Relaxed structures: I4/mcm Co2B(101) on I4/mcm Ni2B(101)

1 cell of Co2B(101) on 1 of Ni2B(101), with [1-1-1] along [1-1-1]; the film is strained by +0.2% and −0.4% in the plane and +0.1% along its normal. The learned potential PET-MAD placed the film on the substrate, for up to three pairs of terminations. DFT then relaxed up to 6 Å on each side of the interface, with the rest of the substrate held and the rest of the film rigid, and the same atoms of each slab alone.

The interface (14 B, 14 Co and 14 Ni atoms), relaxed in r2SCAN+rVV10:
42
Lattice="4.0638 0 0 1.0826 3.9169 0 0 0 34.56" pbc="T T F"
Ni 1.99 3.551 6.665
B 1.901 1.458 6.908
Ni 3.974 1.906 7.062
Ni 2.856 0.1 8.135
B 0.813 0.631 8.399
Ni 1.853 2.434 8.727
Ni 3.853 1.886 9.777
B 4.876 3.714 10.017
Ni 1.766 0.294 10.279
Ni 1.757 2.379 11.36
B 3.789 2.884 11.621
Ni 3.735 0.791 11.881
Ni 1.676 0.229 12.95
B 2.702 2.054 13.213
Ni 4.732 2.554 13.475
Ni 3.64 0.721 14.549
B 1.611 1.23 14.805
Ni 2.634 3.056 15.068
Ni 4.636 2.484 16.146
B 0.52 0.393 16.398
Ni 2.555 0.92 16.667
Co 2.561 3.012 17.757
B 4.587 3.48 17.984
Co 0.504 1.367 18.272
Co 2.484 0.825 19.339
B 3.516 2.645 19.587
Co 1.468 3.148 19.865
Co 0.368 1.306 20.951
B 2.394 1.809 21.211
Co 3.419 3.631 21.468
Co 1.354 3.066 22.553
B 1.296 0.971 22.815
Co 3.325 1.473 23.077
Co 3.314 3.549 24.16
B 0.197 0.134 24.423
Co 1.221 1.956 24.685
Co 3.219 1.392 25.768
B 4.244 3.214 26.03
Co 2.209 3.717 26.293
Co 1.115 1.875 27.376
B 3.144 2.378 27.638
Co 3.087 0.283 27.9

The slab of I4/mcm Ni2B(101) alone (7 B and 14 Ni atoms), relaxed in r2SCAN+rVV10:
21
Lattice="4.0638 0 0 1.0826 3.9169 0 0 0 23.04" pbc="T T F"
Ni 1.99 3.551 6.565
B 1.901 1.458 6.807
Ni 3.974 1.906 6.961
Ni 2.856 0.1 8.035
B 0.813 0.631 8.298
Ni 1.853 2.434 8.627
Ni 3.853 1.886 9.677
B 4.876 3.714 9.916
Ni 1.766 0.294 10.178
Ni 1.757 2.379 11.259
B 3.789 2.884 11.52
Ni 3.735 0.791 11.781
Ni 1.675 0.226 12.867
B 2.7 2.06 13.115
Ni 4.739 2.55 13.375
Ni 3.65 0.717 14.425
B 1.615 1.232 14.744
Ni 2.659 3.05 15.003
Ni 4.676 2.444 16.068
B 0.533 0.409 16.221
Ni 2.56 0.904 16.488

The strained slab of I4/mcm Co2B(101) alone (7 B and 14 Co atoms), relaxed in r2SCAN+rVV10:
21
Lattice="4.0638 0 0 1.0826 3.9169 0 0 0 24" pbc="T T F"
Co 2.529 3 6.97
B 4.538 3.455 7.259
Co 0.459 1.386 7.416
Co 2.47 0.838 8.504
B 3.504 2.651 8.757
Co 1.452 3.168 9.066
Co 0.364 1.314 10.132
B 2.39 1.812 10.393
Co 3.412 3.642 10.649
Co 1.346 3.07 11.738
B 1.288 0.975 12
Co 3.317 1.478 12.262
Co 3.306 3.553 13.345
B 0.189 0.139 13.608
Co 1.214 1.961 13.87
Co 3.211 1.397 14.953
B 4.236 3.219 15.215
Co 2.201 3.721 15.478
Co 1.107 1.88 16.561
B 3.137 2.382 16.823
Co 3.079 0.287 17.085
